Relaxed structures: Fm-3m Ir(110) on R-3m SrNiF6(11-20)

5 cells of Ir(110) on 2 of SrNiF6(11-20), with [1-11] along [0001]; the film is strained by +3.9% and −0.5% in the plane and −0.7% along its normal. The learned potential PET-MAD placed the film on the substrate, for up to three pairs of terminations. DFT then relaxed up to 6 Å on each side of the interface, with the rest of the substrate held and the rest of the film rigid, and the same atoms of each slab alone.

The interface (F72Ir45Ni12Sr12), relaxed in r2SCAN+rVV10:
141
Lattice="3.1424 5.8058 0 -6.1036 5.8058 0 0 0 46.08" pbc="T T F"
F -4.9 5.128 6.58
F -0.277 5.128 6.58
F -2.716 6.511 6.563
F 1.907 6.511 6.563
F -2.979 4.227 7.736
F 1.644 4.227 7.736
Ni -3.794 5.814 7.766
Ni 0.829 5.814 7.766
F -4.609 7.401 7.762
F 0.014 7.401 7.762
Sr -0.744 2.912 7.97
Sr -2.224 8.718 7.97
F -4.88 5.171 9.047
F -0.257 5.171 9.047
F -2.683 6.445 9.032
F 1.94 6.445 9.032
F 0.445 2.3 10.186
F -1.943 3.526 10.177
F -1.035 8.105 10.186
F -3.423 9.331 10.177
Ni -3.054 2.907 11.416
Ni 1.569 2.907 11.416
F -3.8 4.515 11.413
F 0.823 4.515 11.413
Sr -1.486 5.809 11.375
Sr 3.137 5.809 11.375
F -3.787 7.105 11.4
F 0.836 7.105 11.4
F 0.437 2.296 12.637
F -1.918 3.51 12.637
F -1.043 8.102 12.637
F -3.398 9.315 12.637
F -4.926 5.199 13.703
F -0.303 5.199 13.703
F -2.658 6.412 13.703
F 1.965 6.412 13.703
Sr -0.74 2.903 14.931
F -3.057 4.187 14.931
F 1.566 4.187 14.931
Ni -3.792 5.806 14.931
Ni 0.831 5.806 14.931
F -4.527 7.424 14.931
F 0.095 7.424 14.931
Sr -2.221 8.709 14.931
F -4.926 5.199 16.158
F -0.303 5.199 16.158
F -2.658 6.412 16.158
F 1.965 6.412 16.158
F 0.437 2.296 17.224
F -1.918 3.51 17.224
F -1.043 8.102 17.224
F -3.398 9.315 17.224
Sr 0 0 18.451
Ni -3.052 2.903 18.451
Ni 1.571 2.903 18.451
F -3.787 4.521 18.451
F 0.836 4.521 18.451
Sr -1.481 5.806 18.451
F -3.797 7.09 18.451
F 0.826 7.09 18.451
F 0.437 2.296 19.679
F -1.918 3.51 19.679
F -1.043 8.102 19.679
F -3.398 9.315 19.679
F -4.926 5.199 20.745
F -0.303 5.199 20.745
F -2.658 6.412 20.745
F 1.965 6.412 20.745
Sr -0.772 2.923 21.914
Sr -2.221 8.69 21.949
F -3.034 4.187 21.99
F 1.604 4.192 22
Ni -3.802 5.798 21.963
Ni 0.843 5.802 21.98
F -4.577 7.414 22.032
F 0.075 7.405 21.987
F -4.918 5.135 23.177
F 1.988 6.483 23.204
F -0.255 5.133 23.252
F -2.749 6.419 23.27
F -1.156 7.902 24.319
F -1.796 3.331 24.374
F -3.351 9.596 24.543
F 0.705 2.475 24.776
Sr -5.892 6.034 25.174
Sr -1.566 5.601 25.269
F -3.818 4.317 25.582
F 0.745 6.821 25.646
Ni 0.003 8.465 25.564
Ni 1.733 3.358 25.906
F -3.962 6.455 26.907
F -1.473 7.758 26.91
F -2.06 3.201 26.972
F -3.308 10.253 26.993
F 0.704 2.805 27.302
F -0.299 5.14 27.38
Ir 0.258 4.01 28.929
Ir -3.994 6.321 28.908
Ir -1.471 7.491 28.923
Ir -2.205 2.825 28.968
Ir 2.736 5.169 28.967
Ir -0.049 1.671 30.178
Ir -1.883 5.187 30.182
Ir 0.618 6.326 30.188
Ir -3.687 8.632 30.181
Ir -1.205 9.818 30.177
Ir -2.195 2.852 31.524
Ir 0.277 4.005 31.521
Ir 2.772 5.141 31.524
Ir -4.016 6.323 31.507
Ir -1.538 7.496 31.513
Ir -0.057 1.684 32.9
Ir -1.865 5.165 32.901
Ir 0.616 6.323 32.901
Ir -3.676 8.643 32.902
Ir -1.195 9.806 32.901
Ir -2.198 2.842 34.244
Ir 0.279 4.003 34.244
Ir 2.757 5.164 34.244
Ir -4.011 6.325 34.244
Ir -1.534 7.487 34.244
Ir -0.053 1.68 35.559
Ir -1.866 5.164 35.559
Ir 0.612 6.325 35.559
Ir -3.679 8.647 35.559
Ir -1.201 9.808 35.559
Ir -2.195 2.84 36.924
Ir 0.283 4.001 36.924
Ir 2.761 5.162 36.924
Ir -4.008 6.323 36.924
Ir -1.53 7.484 36.924
Ir -0.045 1.679 38.329
Ir -1.858 5.162 38.329
Ir 0.62 6.324 38.329
Ir -3.671 8.646 38.329
Ir -1.193 9.807 38.329
Ir -2.193 2.839 39.487
Ir 0.285 4 39.487
Ir 2.762 5.161 39.487
Ir -4.006 6.322 39.487
Ir -1.528 7.483 39.487

The strained slab of Fm-3m Ir(110) alone (Ir45), relaxed in r2SCAN+rVV10:
45
Lattice="3.1424 5.8058 0 -6.1036 5.8058 0 0 0 24" pbc="T T F"
Ir -2.203 2.851 6.759
Ir 0.275 4.012 6.759
Ir 2.753 5.173 6.759
Ir -4.015 6.334 6.759
Ir -1.537 7.495 6.759
Ir -0.058 1.69 7.928
Ir -1.871 5.173 7.928
Ir 0.607 6.334 7.929
Ir -3.684 8.656 7.928
Ir -1.206 9.818 7.928
Ir -2.204 2.851 9.325
Ir 0.274 4.012 9.325
Ir 2.751 5.174 9.325
Ir -4.017 6.335 9.325
Ir -1.539 7.496 9.325
Ir -0.058 1.69 10.661
Ir -1.871 5.173 10.661
Ir 0.607 6.334 10.661
Ir -3.684 8.657 10.661
Ir -1.206 9.818 10.661
Ir -2.204 2.851 12.005
Ir 0.273 4.013 12.005
Ir 2.751 5.174 12.005
Ir -4.017 6.335 12.005
Ir -1.54 7.496 12.005
Ir -0.059 1.69 13.32
Ir -1.872 5.173 13.32
Ir 0.606 6.334 13.32
Ir -3.685 8.656 13.32
Ir -1.207 9.818 13.32
Ir -2.201 2.849 14.685
Ir 0.277 4.01 14.685
Ir 2.755 5.171 14.685
Ir -4.014 6.332 14.685
Ir -1.536 7.494 14.685
Ir -0.051 1.688 16.09
Ir -1.864 5.172 16.09
Ir 0.614 6.333 16.09
Ir -3.677 8.655 16.09
Ir -1.199 9.816 16.09
Ir -2.199 2.848 17.248
Ir 0.279 4.009 17.248
Ir 2.756 5.17 17.248
Ir -4.012 6.332 17.248
Ir -1.534 7.493 17.248
